Relaxed point defects in GeSi2Te4SeS (I212121)

Each is one defect in a periodic cell, named by the atoms that it adds and removes. Nearby atoms may have rearranged, and its site needn't be the most stable one. Unless it was free, the lattice is the bulk crystal's, which may come from another functional.

One Ge vacancy (Ge7S8Se8Si16Te32, charge -4), relaxed in r2SCAN+rVV10:
71
Lattice="0 12.0084 0 11.8277 6.0042 0 2.9569 -3.0021 -15.1691" pbc="T T T"
S 13.328 2.643 -15.164
S 4.424 0.352 -15.146
S 10.357 6.316 -15.133
S 7.384 8.691 -15.145
Si 2.855 1.528 -14.057
Si 8.88 1.503 -14.074
Si 3.062 7.471 -14.069
Si 8.869 7.508 -14.077
Te 4.522 3.107 -12.975
Te 13.223 11.896 -12.991
Te 7.293 0.049 -12.784
Te 10.466 2.96 -12.785
Te 7.303 6.014 -12.82
Te 10.436 9.001 -12.819
Te 13.463 6.053 -12.666
Te 4.277 8.953 -12.674
Ge 2.959 4.506 -11.49
Ge 8.864 4.492 -11.395
Ge 8.887 10.526 -11.388
Te 4.45 -0.142 -10.222
Te 13.295 15.131 -10.208
Te 7.277 2.899 -10.074
Te 10.475 12.124 -10.073
Te 4.413 6.125 -10.048
Te 13.331 8.894 -10.049
Te 10.265 6.05 -9.894
Te 7.501 8.957 -9.886
Si 11.82 4.353 -8.821
Si 5.833 4.493 -8.774
Si 11.912 10.524 -8.767
Si 5.929 10.646 -8.829
Se 4.554 2.97 -7.58
Se 7.194 5.957 -7.58
Se 13.127 5.958 -7.641
Se 4.628 9.046 -7.638
Se 10.561 9.045 -7.577
Se 13.18 12.047 -7.561
Se 7.315 11.957 -7.433
Se 10.423 15.062 -7.424
Si 5.922 1.473 -6.467
Si 5.888 7.529 -6.483
Si 11.878 7.482 -6.478
Si 11.808 13.539 -6.444
Te 10.371 5.941 -5.18
Te 1.478 9.098 -5.155
Te 7.403 9.059 -5.184
Te 4.431 11.932 -5.164
Te 1.452 3.074 -5.126
Te 7.32 3.058 -5.119
Te 4.472 5.95 -5.137
Te 10.421 11.927 -5.103
Ge 8.846 13.484 -3.754
Ge 2.978 1.514 -3.729
Ge 2.966 7.526 -3.741
Ge 8.877 7.493 -3.742
Te 10.386 15.016 -2.368
Te 4.524 3.008 -2.3
Te 1.434 6 -2.337
Te 7.318 6.01 -2.314
Te 4.515 9.038 -2.332
Te 10.398 8.974 -2.282
Te 7.309 11.967 -2.335
Te 1.437 12.053 -2.278
Si 2.949 4.495 -1.022
Si 8.883 4.511 -1.038
Si 2.94 10.488 -1.016
Si 8.883 10.519 -1.011
S 1.43 9.227 -0.184
S 10.397 11.775 -0.176
S 4.457 5.699 -0.016
S 7.383 15.318 -0.021

One Ge vacancy (Ge7S8Se8Si16Te32, charge -3, atomic moments summing to 0.6 μB), loosely relaxed in r2SCAN+rVV10:
71
Lattice="0 12.0084 0 11.8277 6.0042 0 2.9569 -3.0021 -15.1691" pbc="T T T"
S 7.424 2.705 -15.155
S 10.355 6.33 -15.152
S 10.324 12.303 -15.157
S 4.432 0.359 -15.143
S 7.384 8.687 -15.149
Si 2.86 1.538 -14.076
Si 8.876 1.501 -14.054
Si 3.051 7.457 -14.09
Si 8.873 7.51 -14.081
Te 13.219 11.914 -12.963
Te 4.524 3.082 -12.942
Te 7.292 -0.005 -12.816
Te 10.458 3.007 -12.814
Te 7.3 6.054 -12.785
Te 10.449 8.966 -12.787
Te 13.411 6.078 -12.703
Te 4.302 8.935 -12.705
Ge 2.958 4.505 -11.49
Ge 8.884 4.525 -11.401
Ge 8.867 10.492 -11.399
Te 4.12 -0.325 -10.165
Te 4.436 6.112 -10.063
Te 13.306 8.909 -10.058
Te 13.628 15.321 -10.148
Te 7.357 2.925 -10.023
Te 10.391 12.092 -10.017
Te 10.342 6.058 -9.915
Te 7.419 8.948 -9.915
Si 5.841 4.486 -8.773
Si 11.96 4.457 -8.787
Si 5.79 10.546 -8.801
Si 11.901 10.528 -8.761
Se 4.523 2.966 -7.621
Se 7.216 5.94 -7.59
Se 13.18 6.051 -7.566
Se 4.576 8.958 -7.57
Se 10.54 9.062 -7.576
Se 7.198 11.969 -7.586
Se 13.212 12.048 -7.602
Se 10.542 15.047 -7.577
Si 5.884 1.488 -6.487
Si 11.85 13.525 -6.463
Si 5.919 7.482 -6.45
Si 11.847 7.528 -6.433
Te 7.363 3.058 -5.199
Te 10.373 5.941 -5.165
Te 7.402 9.051 -5.172
Te 10.39 11.934 -5.167
Te 1.45 3.102 -5.101
Te 4.478 5.92 -5.122
Te 1.468 9.085 -5.13
Te 4.45 11.943 -5.138
Ge 8.845 13.489 -3.776
Ge 2.971 1.523 -3.715
Ge 2.986 7.517 -3.731
Ge 8.872 7.486 -3.72
Te 7.311 11.974 -2.35
Te 10.37 15.028 -2.378
Te 4.539 3.001 -2.29
Te 1.449 6.006 -2.319
Te 7.297 6.003 -2.307
Te 4.53 9.039 -2.328
Te 10.402 8.976 -2.281
Te 1.43 12.048 -2.278
Si 2.968 4.496 -1.015
Si 8.858 4.501 -1.033
Si 2.939 10.482 -1.02
Si 8.89 10.533 -1.022
S 1.422 9.215 -0.189
S 10.411 11.791 -0.184
S 10.36 5.632 0

One interstitial S atom (Ge8S9Se8Si16Te32, charge -2), relaxed in r2SCAN+rVV10:
73
Lattice="0 12.0084 0 11.8277 6.0042 0 2.9569 -3.0021 -15.1691" pbc="T T T"
S 7.438 8.671 -15.096
S 13.119 8.73 -15.071
Si 9.252 1.945 -14.174
Si 8.93 7.434 -14.067
Si 2.961 7.493 -14.102
Te 5.922 0.178 -14.049
Si 14.504 7.45 -14.001
S 8.104 0.949 -12.795
Te 4.474 2.863 -12.842
Te 10.784 3.356 -12.823
Te 7.358 5.903 -12.835
Te 4.477 8.976 -12.776
Te 13.178 12.057 -12.834
Te 10.329 8.93 -12.696
Te 13.043 6.205 -12.399
Ge 2.954 4.498 -11.484
Ge 8.361 10.347 -11.504
Ge 2.932 -1.455 -11.4
Ge 8.975 4.516 -11.363
Te 4.732 -0.071 -10.134
Te 10.215 11.91 -10.145
Te 7.449 2.914 -9.969
Te 4.496 6.047 -10.048
Te 13.308 9.018 -9.949
Te 13.359 14.966 -9.916
Te 10.294 6.093 -9.769
Te 7.534 8.634 -9.599
Si 11.768 10.585 -8.76
Si 5.902 4.452 -8.723
Si 5.955 10.274 -8.689
Si 11.882 4.513 -8.643
Se 1.49 -0.025 -7.57
Se 4.563 2.91 -7.634
Se 7.257 11.907 -7.598
Se 13.176 12.029 -7.596
Se 4.449 8.989 -7.478
Se 10.59 9.007 -7.497
Se 10.535 15.018 -7.519
Se 7.156 5.868 -7.399
Si 5.954 1.447 -6.502
Si 5.807 7.479 -6.396
Si 12.016 7.54 -6.442
Si 11.856 13.487 -6.407
Te 7.503 3.012 -5.282
Te 10.523 5.985 -5.181
Te 7.342 9.067 -5.22
Te 1.592 3.112 -5.098
Te 10.458 11.887 -5.075
Te 4.488 11.954 -5.138
Te 4.444 5.901 -5.028
Te 1.474 8.977 -5.01
Ge 8.947 7.566 -3.901
Ge 3.138 1.59 -3.662
Ge 8.898 13.469 -3.741
Ge 2.903 7.378 -3.548
Te 7.49 5.971 -2.526
Te 4.903 3.028 -2.449
Te 4.481 9.067 -2.359
Te 10.404 9.063 -2.412
Te 7.299 12.032 -2.307
Te 10.514 14.931 -2.329
Te 1.51 0.179 -2.22
Te 1.608 5.701 -1.993
Si 9.034 4.558 -1.152
Si 8.825 10.497 -1.053
Si 2.981 10.549 -1.008
Si 3.609 4.562 -0.902
S 4.977 6.074 -0.289
S 0.662 3.047 -0.073
S 10.481 5.764 -0.076
S 7.36 9.245 -0.088
S 1.5 9.314 0.001
S 7.562 15.501 -0.005

One interstitial S atom (Ge8S9Se8Si16Te32, charge -1, atomic moments summing to 0.6 μB), relaxed in r2SCAN+rVV10:
73
Lattice="0 12.0084 0 11.8277 6.0042 0 2.9569 -3.0021 -15.1691" pbc="T T T"
S 4.472 6.315 -15.147
S 7.446 8.694 -15.101
S 13.133 8.726 -15.131
S 10.528 12.416 -15.138
Te 5.77 0.017 -14.162
Si 9.23 1.761 -14.064
Si 2.953 7.49 -14.108
Si 8.933 7.475 -14.074
Si 14.461 7.415 -14.036
Te 4.455 2.791 -12.874
Te 13.202 12.007 -12.859
S 8.049 0.648 -12.751
Te 10.744 3.244 -12.775
Te 7.39 5.962 -12.805
Te 10.419 9.03 -12.809
Te 4.44 8.956 -12.738
Te 12.992 6.168 -12.439
Ge 2.974 4.457 -11.508
Ge 2.897 -1.444 -11.392
Ge 8.982 4.516 -11.36
Ge 8.727 10.487 -11.43
Te 4.632 0.01 -10.121
Te 4.474 6.023 -10.07
Te 7.437 2.919 -10.007
Te 13.318 8.991 -9.963
Te 10.366 12.03 -10.016
Te 7.415 8.76 -9.854
Te 13.346 14.981 -9.897
Te 10.293 6.095 -9.775
Si 5.921 4.474 -8.744
Si 5.922 10.386 -8.722
Si 11.871 10.567 -8.688
Si 11.874 4.524 -8.62
Se 4.59 2.956 -7.617
Se 4.468 9.01 -7.558
Se 7.271 11.937 -7.617
Se 7.191 5.975 -7.521
Se 13.29 5.989 -7.529
Se 10.586 9.028 -7.501
Se 13.238 12.037 -7.53
Se 10.548 15.016 -7.486
Si 5.966 1.469 -6.495
Si 5.817 7.509 -6.445
Si 11.971 7.535 -6.409
Si 11.888 13.503 -6.369
Te 7.509 3.038 -5.29
Te 10.472 5.973 -5.163
Te 7.34 9.075 -5.237
Te 4.498 11.958 -5.154
Te 1.571 3.1 -5.081
Te 4.486 5.909 -5.069
Te 10.471 11.909 -5.056
Te 1.517 8.984 -4.973
Ge 8.875 7.53 -3.878
Ge 3.144 1.583 -3.67
Ge 8.901 13.5 -3.742
Ge 2.959 7.364 -3.546
Te 4.905 3.077 -2.505
Te 10.347 9.098 -2.483
Te 7.414 6.005 -2.423
Te 4.524 9.021 -2.303
Te 7.274 12.084 -2.314
Te 10.491 14.994 -2.343
Te 1.533 0.149 -2.23
Te 1.631 5.72 -1.996
Si 8.993 4.56 -1.113
Si 8.794 10.52 -1.095
Si 3.001 10.53 -1.003
Si 3.583 4.509 -0.896
S 0.588 2.984 -0.128
S 10.46 5.761 -0.057
S 4.944 5.955 -0.103
S 7.378 9.273 -0.049

One interstitial Se atom (Ge8S8Se9Si16Te32, charge -2), loosely relaxed in r2SCAN+rVV10:
73
Lattice="0 12.0084 0 11.8277 6.0042 0 2.9569 -3.0021 -15.1691" pbc="T T T"
S 7.456 8.665 -15.09
S 13.098 8.742 -15.089
Si 9.277 1.98 -14.205
Te 5.862 0.144 -14.089
Si 8.944 7.413 -14.072
Si 2.967 7.483 -14.104
Si 14.479 7.463 -14.015
Te 4.473 2.852 -12.856
Te 10.799 3.383 -12.832
Te 7.365 5.893 -12.834
Te 4.48 8.967 -12.778
Te 13.184 12.045 -12.838
Se 8.075 0.933 -12.701
Te 10.366 8.888 -12.697
Te 13.037 6.215 -12.395
Ge 2.965 4.491 -11.486
Ge 8.395 10.273 -11.487
Ge 2.94 -1.446 -11.414
Ge 8.983 4.522 -11.349
Te 4.748 -0.067 -10.152
Te 4.492 6.055 -10.051
Te 10.215 11.877 -10.126
Te 7.445 2.942 -9.932
Te 13.327 9.009 -9.943
Te 13.366 14.978 -9.922
Te 10.3 6.103 -9.759
Te 7.527 8.609 -9.556
Si 5.892 4.476 -8.701
Si 5.951 10.278 -8.692
Si 11.789 10.572 -8.746
Si 11.888 4.519 -8.642
Se 1.5 -0.027 -7.563
Se 4.555 2.918 -7.629
Se 7.249 11.914 -7.599
Se 13.19 12.031 -7.595
Se 4.435 9.003 -7.483
Se 10.602 9.001 -7.485
Se 10.544 15.013 -7.529
Se 7.14 5.88 -7.367
Si 5.95 1.456 -6.501
Si 5.79 7.502 -6.386
Si 12.022 7.53 -6.431
Si 11.863 13.486 -6.411
Te 7.506 3.018 -5.285
Te 10.515 5.981 -5.179
Te 7.328 9.085 -5.216
Te 1.595 3.107 -5.092
Te 10.458 11.887 -5.086
Te 4.487 11.961 -5.135
Te 4.434 5.917 -5.022
Te 1.468 8.987 -5.013
Ge 8.93 7.567 -3.915
Ge 3.146 1.594 -3.653
Ge 8.9 13.469 -3.748
Ge 2.893 7.388 -3.545
Te 4.913 3.038 -2.45
Te 7.489 5.96 -2.535
Te 4.483 9.069 -2.363
Te 10.396 9.055 -2.43
Te 7.292 12.034 -2.32
Te 10.522 14.923 -2.333
Te 1.517 0.18 -2.213
Te 1.599 5.709 -1.994
Si 9.049 4.558 -1.165
Si 8.82 10.495 -1.073
Si 2.993 10.551 -1.004
Si 3.599 4.561 -0.907
S 4.962 6.083 -0.299
S 0.602 3.061 -0.111
S 10.49 5.76 -0.078
S 7.364 9.231 -0.11
S 1.512 9.31 0.001
S 7.569 15.512 -0.014

One interstitial Se atom (Ge8S8Se9Si16Te32, charge -1, atomic moments summing to 0.6 μB), relaxed in r2SCAN+rVV10:
73
Lattice="0 12.0084 0 11.8277 6.0042 0 2.9569 -3.0021 -15.1691" pbc="T T T"
S 13.119 8.736 -15.158
S 4.479 6.317 -15.147
S 7.461 8.696 -15.09
S 10.528 12.429 -15.143
Te 5.714 -0.017 -14.205
Si 9.247 1.795 -14.087
Si 14.438 7.424 -14.057
Si 2.955 7.485 -14.108
Si 8.947 7.464 -14.074
Te 4.448 2.784 -12.898
Te 13.204 11.997 -12.864
Te 10.755 3.278 -12.791
Te 7.392 5.963 -12.804
Te 10.473 8.964 -12.79
Te 4.442 8.948 -12.734
Se 7.995 0.628 -12.65
Te 12.986 6.192 -12.43
Ge 2.981 4.449 -11.512
Ge 2.895 -1.438 -11.404
Ge 8.986 4.525 -11.353
Ge 8.798 10.417 -11.382
Te 4.624 0.014 -10.122
Te 4.477 6.027 -10.08
Te 7.43 2.94 -9.992
Te 13.339 8.981 -9.954
Te 10.391 12.017 -9.98
Te 13.34 14.983 -9.914
Te 10.293 6.101 -9.76
Te 7.4 8.739 -9.835
Si 5.914 4.49 -8.728
Si 5.917 10.391 -8.728
Si 11.91 10.565 -8.666
Si 11.879 4.523 -8.622
Se 4.582 2.961 -7.614
Se 4.452 9.019 -7.571
Se 7.27 11.94 -7.625
Se 1.467 -0.025 -7.52
Se 7.183 5.983 -7.503
Se 10.611 9.028 -7.492
Se 13.265 12.04 -7.501
Se 10.562 15.008 -7.489
Si 5.963 1.472 -6.502
Si 5.802 7.526 -6.45
Si 11.978 7.525 -6.397
Si 11.9 13.506 -6.358
Te 7.505 3.039 -5.293
Te 10.464 5.967 -5.163
Te 7.333 9.087 -5.25
Te 4.499 11.962 -5.158
Te 1.574 3.095 -5.069
Te 4.495 5.924 -5.055
Te 10.473 11.906 -5.062
Te 1.523 9.001 -4.969
Ge 8.856 7.531 -3.894
Ge 8.904 13.501 -3.75
Ge 3.149 1.58 -3.665
Ge 2.955 7.374 -3.543
Te 4.907 3.084 -2.512
Te 10.333 9.101 -2.513
Te 7.408 5.998 -2.43
Te 4.525 9.022 -2.295
Te 7.267 12.092 -2.327
Te 10.496 14.987 -2.345
Te 1.537 0.15 -2.224
Te 1.622 5.726 -2.002
Si 9.001 4.562 -1.124
Si 8.785 10.521 -1.117
Si 3.011 10.537 -0.994
Si 3.566 4.502 -0.906
S 0.529 2.991 -0.169
S 10.463 5.76 -0.058
S 4.918 5.957 -0.107
S 7.376 9.267 -0.073

One interstitial Te atom (Ge8S8Se8Si16Te33, charge -2), relaxed in r2SCAN+rVV10:
73
Lattice="0 12.0084 0 11.8277 6.0042 0 2.9569 -3.0021 -15.1691" pbc="T T T"
S 4.552 6.421 -15.116
S 13.452 8.658 -15.073
Te 11.419 11.881 -14.315
Si 3.089 1.357 -14.089
Si 8.312 1.471 -14.135
Si 8.932 7.461 -14.101
Si 3.258 7.793 -14.054
Te 10.245 2.738 -12.971
Te 7.291 5.964 -12.917
Te 13.297 5.919 -12.81
Te 4.813 9.236 -12.755
Te 4.74 2.616 -12.664
Te 10.495 8.749 -12.671
Te 6.775 0.362 -12.519
Te 13.55 12.725 -12.434
Ge 8.792 10.626 -11.693
Ge 2.984 4.402 -11.584
Ge 8.871 4.436 -11.537
Ge 3.061 -1.472 -11.312
Te 10.368 6.033 -10.113
Te 10.403 12.093 -10.146
Te 4.433 6.016 -10.008
Te 13.266 8.939 -9.96
Te 7.452 9.055 -10.011
Te 7.435 2.983 -9.925
Te 13.35 15.014 -9.845
Te 4.336 0.122 -9.714
Si 11.749 10.511 -8.797
Si 11.771 4.547 -8.687
Si 5.968 4.585 -8.696
Si 5.984 10.534 -8.687
Se 10.297 9.086 -7.651
Se 13.137 11.978 -7.615
Se 10.449 15.012 -7.577
Se 4.665 3.043 -7.519
Se 7.332 6.044 -7.52
Se 13.02 6.096 -7.524
Se 4.645 9.03 -7.54
Se 7.355 12.006 -7.524
Si 11.625 7.624 -6.487
Si 11.834 13.51 -6.495
Si 6.013 1.519 -6.418
Si 5.967 7.532 -6.409
Te 1.373 3.129 -5.29
Te 1.559 9.082 -5.309
Te 4.48 11.953 -5.215
Te 10.353 11.977 -5.182
Te 7.421 3.093 -5.065
Te 4.525 5.946 -5.103
Te 10.371 5.979 -5.078
Te 7.389 9.026 -4.981
Ge 2.843 1.497 -3.961
Ge 2.952 7.528 -3.769
Ge 9.021 13.6 -3.669
Ge 8.809 7.392 -3.554
Te 4.33 3.101 -2.644
Te 10.762 15.145 -2.539
Te 1.27 6.122 -2.391
Te 1.449 11.985 -2.409
Te 4.544 9 -2.342
Te 10.427 9.004 -2.323
Te 7.466 12.153 -2.188
Te 7.464 5.732 -2.033
Si 2.794 4.521 -1.232
Si 3.059 10.566 -1.083
Si 8.964 10.525 -0.976
Si 9.376 16.492 -0.907
S 1.422 3.198 -0.224
S 4.162 5.801 -0.187
S 6.203 15.022 -0.242
S 10.736 5.928 -0.087
S 7.434 9.28 -0.065
S 4.551 11.736 -0.026

One interstitial Te atom (Ge8S8Se8Si16Te33, charge -1, atomic moments summing to 0.6 μB), relaxed in r2SCAN+rVV10:
73
Lattice="0 12.0084 0 11.8277 6.0042 0 2.9569 -3.0021 -15.1691" pbc="T T T"
S 4.583 6.401 -15.149
S 13.368 8.7 -15.094
Te 11.425 11.859 -14.374
Si 3.008 1.431 -14.097
Si 8.385 1.446 -14.136
Si 8.862 7.472 -14.128
Si 3.301 7.747 -14.067
Te 10.277 2.749 -12.976
Te 7.274 5.959 -12.912
Te 4.634 2.805 -12.772
Te 13.265 5.963 -12.812
Te 4.799 9.26 -12.788
Te 10.363 8.874 -12.723
Te 6.932 0.264 -12.482
Te 13.666 12.484 -12.502
Ge 8.872 4.43 -11.548
Ge 8.756 10.604 -11.513
Ge 3.042 -1.456 -11.352
Ge 3.09 4.379 -11.333
Te 10.337 6.038 -10.117
Te 10.426 12.097 -10.139
Te 7.401 2.979 -9.962
Te 13.259 8.867 -9.956
Te 7.398 9.008 -9.958
Te 13.311 14.993 -9.963
Te 4.509 6.068 -9.903
Te 4.342 0.122 -9.757
Si 11.768 10.488 -8.79
Si 11.776 4.535 -8.738
Si 5.946 10.543 -8.657
Si 6.033 4.582 -8.631
Se 10.322 9.062 -7.665
Se 13.037 6.062 -7.557
Se 13.135 11.981 -7.643
Se 10.454 15.007 -7.618
Se 4.682 3.049 -7.51
Se 7.372 6.06 -7.465
Se 4.626 9.021 -7.522
Se 7.345 11.996 -7.521
Si 11.649 7.588 -6.497
Si 11.829 13.514 -6.51
Si 6.011 1.515 -6.404
Si 5.968 7.538 -6.378
Te 1.37 3.117 -5.299
Te 1.559 9.079 -5.326
Te 4.469 11.961 -5.203
Te 10.36 11.971 -5.195
Te 7.421 3.089 -5.06
Te 4.532 5.938 -5.088
Te 10.381 5.967 -5.083
Te 7.408 9.039 -4.984
Ge 2.837 1.507 -3.948
Ge 2.944 7.522 -3.779
Ge 9.028 13.596 -3.682
Ge 8.831 7.4 -3.564
Te 4.307 3.138 -2.639
Te 10.778 15.144 -2.564
Te 1.27 6.138 -2.373
Te 4.538 9.004 -2.372
Te 1.428 12.008 -2.403
Te 10.418 9.017 -2.304
Te 7.436 12.153 -2.239
Te 7.487 5.746 -2.043
Si 2.784 4.542 -1.199
Si 3.051 10.571 -1.126
Si 8.912 10.536 -1
Si 9.397 16.489 -0.935
S 6.246 15.026 -0.295
S 1.412 3.256 -0.143
S 4.167 5.781 -0.11
S 4.522 11.756 -0.057
S 10.745 5.894 -0.032
S 7.411 9.302 -0.025

One interstitial Si atom (Ge8S8Se8Si17Te32, charge +4), loosely relaxed in r2SCAN+rVV10:
73
Lattice="0 12.0084 0 11.8277 6.0042 0 2.9569 -3.0021 -15.1691" pbc="T T T"
S 4.463 0.3 -15.154
S 7.364 8.706 -15.159
Si 8.845 1.391 -14.234
Si 2.968 1.522 -14.173
Si 8.858 7.489 -14.173
Si 2.984 7.619 -14.231
Te 7.342 5.884 -12.954
Te 4.478 3.119 -12.938
Te 10.398 3.105 -12.946
Te 13.227 6.047 -12.876
Te 10.43 8.957 -12.866
Te 13.252 11.908 -12.943
Te 7.286 0.062 -12.829
Te 4.544 8.941 -12.819
Ge 3.008 -1.45 -11.555
Ge 8.823 10.465 -11.557
Si 11.828 13.515 -11.469
Ge 3.027 4.451 -11.293
Ge 8.791 4.561 -11.303
Te 4.365 0.053 -9.975
Te 7.348 2.905 -9.988
Te 4.483 6.105 -9.985
Te 10.42 6.097 -10.046
Te 13.234 8.915 -10.032
Te 7.463 8.964 -9.978
Te 10.264 12.107 -9.937
Te 13.387 14.926 -9.935
Si 5.914 4.502 -8.669
Si 5.913 10.507 -8.722
Si 11.692 4.502 -8.623
Si 11.945 10.504 -8.619
Se 4.571 2.98 -7.581
Se 7.263 6.023 -7.588
Se 13.134 5.959 -7.584
Se 4.585 9.007 -7.586
Se 10.501 9.051 -7.574
Se 7.249 12.004 -7.59
Se 13.217 12.074 -7.559
Se 10.427 14.941 -7.55
Si 5.92 1.499 -6.403
Si 5.915 7.498 -6.401
Si 11.819 7.503 -6.393
Si 11.826 13.508 -6.34
Te 1.491 3.072 -5.172
Te 10.332 5.926 -5.161
Te 4.46 11.905 -5.156
Te 7.389 3.086 -5.145
Te 4.452 5.907 -5.146
Te 1.473 9.108 -5.128
Te 7.357 9.101 -5.127
Te 10.376 11.899 -5.105
Ge 2.979 1.487 -3.754
Ge 2.971 7.501 -3.741
Ge 8.861 7.52 -3.736
Ge 8.861 13.501 -3.73
Te 4.528 3.002 -2.351
Te 1.396 0.025 -2.334
Te 1.408 6.03 -2.304
Te 7.295 6.02 -2.311
Te 4.516 9.001 -2.311
Te 10.443 9.002 -2.334
Te 7.295 12.022 -2.312
Te 10.443 15.006 -2.331
Si 2.959 4.488 -1.101
Si 8.871 4.504 -1.118
Si 2.949 10.519 -1.098
Si 8.872 10.508 -1.102
S 4.47 5.691 -0.031
S 10.305 5.757 -0.01
S 1.442 9.318 -0.023
S 7.409 9.302 -0.011
S 10.34 11.718 -0.022
S 7.445 15.261 -0.004

One interstitial Si atom (Ge8S8Se8Si17Te32, charge +3, atomic moments summing to 0.6 μB), loosely relaxed in r2SCAN+rVV10:
73
Lattice="0 12.0084 0 11.8277 6.0042 0 2.9569 -3.0021 -15.1691" pbc="T T T"
S 13.276 2.724 -15.141
S 10.386 12.29 -15.136
Si 8.837 1.445 -14.196
Si 2.978 1.485 -14.164
Si 8.852 7.523 -14.165
Si 2.993 7.565 -14.195
Te 10.324 3.22 -13.011
Te 13.338 11.781 -13.028
Te 4.538 2.999 -12.895
Te 7.284 6.008 -12.906
Te 13.225 6.02 -12.873
Te 10.434 8.977 -12.855
Te 7.29 0.059 -12.821
Te 4.538 8.941 -12.806
Ge 3.012 -1.446 -11.52
Ge 8.816 10.454 -11.525
Si 11.828 13.506 -11.522
Ge 3.054 4.412 -11.344
Ge 8.765 4.601 -11.349
Te 4.414 0.064 -9.985
Te 7.352 2.933 -10.006
Te 4.47 6.078 -10
Te 10.393 6.104 -10.036
Te 7.397 8.944 -10.005
Te 13.254 8.913 -10.031
Te 10.226 12.038 -9.891
Te 13.416 14.988 -9.89
Si 5.912 4.503 -8.667
Si 5.911 10.504 -8.705
Si 11.717 4.519 -8.641
Si 11.919 10.491 -8.64
Se 4.561 2.988 -7.576
Se 7.273 6.014 -7.584
Se 13.145 5.982 -7.587
Se 4.574 8.999 -7.579
Se 10.491 9.032 -7.581
Se 7.257 12.002 -7.58
Se 13.212 12.057 -7.582
Se 10.434 14.958 -7.576
Si 5.918 1.5 -6.416
Si 5.921 7.5 -6.415
Si 11.819 7.505 -6.404
Si 11.827 13.508 -6.385
Te 1.471 3.073 -5.153
Te 10.345 5.925 -5.156
Te 4.455 11.924 -5.153
Te 7.388 3.077 -5.149
Te 4.456 5.927 -5.142
Te 1.463 9.091 -5.133
Te 7.378 9.083 -5.137
Te 10.376 11.92 -5.123
Ge 2.97 1.496 -3.746
Ge 2.963 7.503 -3.73
Ge 8.863 7.502 -3.729
Ge 8.877 13.515 -3.728
Te 1.392 0.023 -2.332
Te 4.531 3.002 -2.347
Te 1.397 6.018 -2.309
Te 7.295 6.011 -2.303
Te 4.52 9.007 -2.318
Te 10.432 8.992 -2.324
Te 7.312 12.036 -2.311
Te 10.449 15.021 -2.317
Si 2.951 4.48 -1.101
Si 8.87 4.506 -1.087
Si 2.964 10.535 -1.099
Si 8.871 10.508 -1.093
S 1.5 3.273 -0.009
S 4.436 5.694 -0.03
S 1.484 9.321 -0.024
S 7.388 9.322 -0.013
S 4.421 11.742 -0.014
S 10.359 11.693 -0.018

One interstitial Ge atom (Ge9S8Se8Si16Te32, charge +4), relaxed in r2SCAN+rVV10:
73
Lattice="0 12.0084 0 11.8277 6.0042 0 2.9569 -3.0021 -15.1691" pbc="T T T"
S 4.425 6.317 -15.161
S 13.303 8.711 -15.153
S 4.45 0.284 -15.135
S 13.261 2.74 -15.116
S 10.36 6.313 -15.143
S 7.369 8.722 -15.133
S 10.392 12.27 -15.107
Si 8.824 1.414 -14.192
Si 2.994 7.597 -14.186
Si 2.963 1.501 -14.138
Si 8.861 7.512 -14.136
Te 10.35 3.181 -12.982
Te 13.291 11.839 -12.969
Te 4.487 3.09 -12.905
Te 7.337 5.91 -12.918
Te 7.27 0.061 -12.798
Te 13.212 6.043 -12.83
Te 4.549 8.939 -12.782
Te 10.438 8.969 -12.823
Ge 3.014 -1.442 -11.516
Ge 8.815 10.467 -11.517
Ge 11.826 13.521 -11.449
Ge 3.031 4.435 -11.27
Ge 8.788 4.571 -11.274
Te 7.344 2.915 -9.956
Te 4.49 6.085 -9.959
Te 10.425 6.092 -10.005
Te 13.233 8.913 -9.991
Te 4.381 0.048 -9.931
Te 7.444 8.971 -9.941
Te 10.213 12.063 -9.847
Te 13.444 14.974 -9.843
Si 5.915 10.509 -8.662
Si 5.917 4.5 -8.619
Si 11.712 4.511 -8.575
Si 11.927 10.492 -8.577
Se 7.287 6.019 -7.56
Se 4.562 2.98 -7.545
Se 13.147 5.978 -7.542
Se 4.572 9.006 -7.544
Se 10.478 9.039 -7.542
Se 7.272 11.998 -7.541
Se 13.22 12.061 -7.536
Se 10.426 14.947 -7.528
Si 5.922 1.496 -6.38
Si 5.927 7.498 -6.388
Si 11.811 7.509 -6.366
Si 11.828 13.505 -6.332
Te 1.487 3.066 -5.138
Te 7.395 3.077 -5.117
Te 4.47 5.922 -5.11
Te 10.342 5.936 -5.109
Te 1.476 9.091 -5.103
Te 7.374 9.083 -5.1
Te 4.453 11.917 -5.125
Te 10.378 11.912 -5.074
Ge 2.97 1.488 -3.713
Ge 2.976 7.5 -3.701
Ge 8.85 7.507 -3.678
Ge 8.871 13.511 -3.686
Te 4.529 2.999 -2.318
Te 1.395 6.02 -2.288
Te 7.279 6.009 -2.257
Te 4.527 9.003 -2.279
Te 10.432 8.99 -2.28
Te 1.386 12.028 -2.298
Te 7.302 12.031 -2.278
Te 10.449 15.011 -2.274
Si 2.943 4.477 -1.079
Si 8.866 4.502 -1.062
Si 2.959 10.528 -1.069
Si 8.871 10.514 -1.062
S 4.436 5.688 -0.006
